Relaxed point defects in Ni8Pd3As4 (Fm-3m)

Each is one defect in a periodic cell, named by the atoms that it adds and removes. Nearby atoms may have rearranged, and its site needn't be the most stable one. Unless it was free, the lattice is the bulk crystal's, which may come from another functional.

One interstitial Ne atom (As32NeNi64Pd24), relaxed in r2SCAN with the lattice free:
121
Lattice="0 0 -11.4407 11.4407 0 0 0 -11.4407 0" pbc="T T T"
Pd 8 -11.431 -11.437
As 11.424 -11.424 -11.429
Pd 5.732 -9.163 -11.437
As 8.582 -8.581 -11.437
Pd 11.432 -7.999 -11.437
As 5.74 -5.739 -11.429
Pd 9.164 -5.731 -11.437
Pd 3.208 -11.315 -11.32
Pd 2.515 -5.848 -11.32
Pd 11.315 -3.208 -11.32
Pd 5.849 -2.514 -11.32
Ni 1.247 -10.056 -10.061
Ni 10.081 -10.081 -10.086
Ni 4.476 -7.107 -10.061
Ni 7.083 -7.082 -10.086
Ni 7.108 -4.476 -10.061
Ni 10.056 -1.246 -10.061
Ni 4.412 -4.411 -10.046
Ni 1.311 -1.31 -10.046
Ni 1.935 -3.788 -9.555
Ni 3.789 -1.934 -9.555
Ni 3.778 -9.501 -9.507
Ni 7.644 -9.519 -9.524
Ni 1.945 -7.661 -9.507
Ni 9.52 -7.644 -9.524
Ni 9.502 -3.777 -9.507
Ni 7.662 -1.944 -9.507
Pd 5.732 -11.431 -9.169
Pd 11.432 -5.731 -9.169
As 8.582 -11.431 -8.587
As 5.732 -8.581 -8.587
As 11.432 -8.581 -8.587
As 2.862 -5.723 -8.587
As 8.582 -5.731 -8.587
As 0 -2.861 -8.587
As 5.723 -2.861 -8.587
As 2.862 0.001 -8.587
Pd 11.432 -11.431 -8.005
Pd 5.732 -5.731 -8.005
Ni 1.945 -9.501 -7.667
Ni 3.778 -7.661 -7.667
Ni 7.662 -3.777 -7.667
Ni 9.502 -1.944 -7.667
Ni 9.52 -9.519 -7.649
Ni 7.644 -7.644 -7.649
Ni 3.789 -3.788 -7.618
Ni 1.935 -1.934 -7.618
Ni 4.476 -10.056 -7.112
Ni 7.083 -10.081 -7.087
Ni 1.247 -7.107 -7.112
Ni 10.081 -7.082 -7.087
Ni 10.056 -4.476 -7.112
Ni 1.311 -4.411 -7.127
Ni 4.412 -1.31 -7.127
Ni 7.108 -1.246 -7.112
Pd 2.515 -11.315 -5.853
Pd 3.208 -5.848 -5.853
Pd 5.849 -3.208 -5.853
Pd 11.315 -2.514 -5.853
As 5.74 -11.424 -5.744
Pd 9.164 -11.431 -5.737
Pd 11.432 -9.163 -5.737
As 2.862 -8.581 -5.728
As 8.582 -8.581 -5.737
Pd 5.732 -7.999 -5.737
Pd 8 -5.731 -5.737
As 11.424 -5.739 -5.744
As 2.862 -2.861 -5.695
As 8.582 -2.861 -5.728
As 5.585 -5.584 -5.59
As 0.138 -0.138 -5.59
Ni 7.108 -10.056 -4.481
Ni 10.056 -7.107 -4.481
Ni 4.412 -10.041 -4.417
Ni 1.311 -7.122 -4.417
Ni 1.34 -4.382 -4.388
Ni 10.041 -4.411 -4.417
Ni 4.383 -1.34 -4.388
Ni 7.123 -1.31 -4.417
Ni 4.178 -4.177 -4.183
Ni 1.545 -1.545 -4.183
Ni 1.935 -9.55 -3.793
Ni 9.502 -9.501 -3.783
Ni 7.662 -7.661 -3.783
Ni 3.789 -7.613 -3.793
Ni 7.613 -3.788 -3.793
Ni 9.55 -1.934 -3.793
Pd 11.315 -11.315 -3.213
Pd 5.849 -5.848 -3.213
As 0 -8.581 -2.866
As 5.723 -8.581 -2.866
As 2.862 -5.69 -2.866
As 8.582 -5.723 -2.866
As 0.033 -2.861 -2.866
Ne 2.862 -2.861 -2.866
As 5.691 -2.861 -2.866
As 2.862 -0.032 -2.866
As 8.582 0.001 -2.866
Pd 5.849 -11.315 -2.52
Pd 11.315 -5.848 -2.52
Ni 3.789 -9.55 -1.939
Ni 7.662 -9.501 -1.95
Ni 9.502 -7.661 -1.95
Ni 1.935 -7.613 -1.939
Ni 9.55 -3.788 -1.939
Ni 7.613 -1.934 -1.939
Ni 1.545 -4.177 -1.55
Ni 4.178 -1.545 -1.55
Ni 10.056 -10.056 -1.252
Ni 1.311 -10.041 -1.316
Ni 4.412 -7.122 -1.316
Ni 7.108 -7.107 -1.252
Ni 4.383 -4.382 -1.345
Ni 7.123 -4.411 -1.316
Ni 1.34 -1.34 -1.345
Ni 10.041 -1.31 -1.316
As 0.138 -5.584 -0.143
As 5.585 -0.138 -0.143
As 2.862 -8.581 -0.005
As 2.862 -2.861 -0.037
As 8.582 -2.861 -0.005
